Relaxed surfaces of ScTiO (P4/nmm)

Miller indices refer to the conventional cell with roughly a = 3.1 Å, c = 7.8 Å. A slab's termination, or an adsorbate's site, needn't be the most stable one. Unless it was free, the lattice is the bulk crystal's, which may come from another functional.

A (001) slab (4 O, 4 Sc and 4 Ti atoms), relaxed in PBEsol:
12
Lattice="3.1273 0 0 0 3.1273 0 0 0 28.7216" pbc="T T F"
O 0.782 0.782 7.432
Sc 2.345 2.345 7.666
Ti 0.782 0.782 9.621
Ti 2.345 2.345 11.165
Sc 0.782 0.782 13.203
O 2.345 2.345 13.33
O 0.782 0.782 15.392
Sc 2.345 2.345 15.519
Ti 0.782 0.782 17.556
Ti 2.345 2.345 19.101
Sc 0.782 0.782 21.055
O 2.345 2.345 21.29
